Relaxed point defects in Sc2TeO6 (P321)

Each is one defect in a periodic cell, named by the atoms that it adds and removes. Nearby atoms may have rearranged, and its site needn't be the most stable one. Unless it was free, the lattice is the bulk crystal's, which may come from another functional.

One O vacancy (O53Sc18Te9), relaxed in r2SCAN:
80
Lattice="8.7623 0 -4.8097 -4.3812 7.5884 -4.8097 4.3812 7.5884 4.8097" pbc="T T T"
O 4.451 4.127 -6.134
O 7.482 4.121 -6.124
O -0.155 6.637 -6.128
O 1.338 9.246 -6.131
O 7.298 9.394 -6.134
O 5.72 6.661 -5.821
O 2.931 6.873 -5.841
O 4.527 9.141 -5.818
Te 4.372 7.536 -4.786
Sc 1.109 7.597 -4.792
Te 8.747 15.145 -4.803
Sc 6.081 4.758 -4.744
Sc 6.028 10.188 -4.622
O -3.058 8.45 -3.77
O 7.327 0.653 -3.73
O 4.525 5.956 -3.731
O 2.945 8.261 -3.739
O 5.718 8.418 -3.701
O 8.903 13.562 -3.737
O 5.823 3.154 -3.472
O 8.802 3.359 -3.493
O 3.088 3.458 -3.473
O -1.405 5.82 -3.467
O 1.363 5.91 -3.456
O 8.618 8.548 -3.493
O -0.195 8.565 -3.47
O 1.411 10.786 -3.478
O 4.439 11.026 -3.47
O 7.476 11.036 -3.472
O 5.749 13.442 -3.496
O 7.488 5.727 -3.382
Sc 7.48 2.23 -2.381
Te 4.368 2.514 -2.387
Te 0.003 5.065 -2.388
Sc 3.092 5.345 -2.384
Sc 7.08 7.504 -2.365
Sc -1.821 7.583 -2.396
Sc 3.046 9.82 -2.396
Te 8.789 10.118 -2.388
Te -0.042 10.152 -2.389
Te 4.387 12.639 -2.396
Sc 7.485 12.937 -2.393
Te 8.917 4.973 -2.271
O 2.954 1.754 -1.329
O 7.416 4.05 -1.281
O 4.41 4.111 -1.312
O 1.451 4.407 -1.309
O -0.167 6.653 -1.314
O 1.324 9.31 -1.324
O 10.157 9.281 -1.334
O 7.374 9.36 -1.336
O 3.084 11.714 -1.325
O -0.013 11.756 -1.332
O 5.838 11.991 -1.318
O 8.629 6.701 -1.248
O 0.11 1.544 -1.069
O 5.707 6.687 -1.092
O 2.963 6.933 -1.08
O 4.507 9.227 -1.072
O 1.287 14.242 -1.072
O 11.674 6.831 -1.024
Te 4.417 7.626 -0.051
Sc 1.571 2.802 0.02
Sc 6.033 4.755 -0.028
Sc 1.149 7.559 0.022
Sc 9.888 7.62 0.028
Sc 6.035 10.411 0.001
Sc 1.619 12.357 0.001
O 4.589 6.039 1.021
O 5.73 8.51 1.019
O 2.991 8.265 1.057
O 7.366 5.802 1.344
O 1.45 5.946 1.284
O 8.583 8.527 1.338
O 1.462 10.773 1.32
O 4.442 11.06 1.341
O 3.008 3.511 1.385
Sc 3.182 5.487 2.265
Sc 6.94 7.577 2.403
Sc 3.115 9.822 2.39
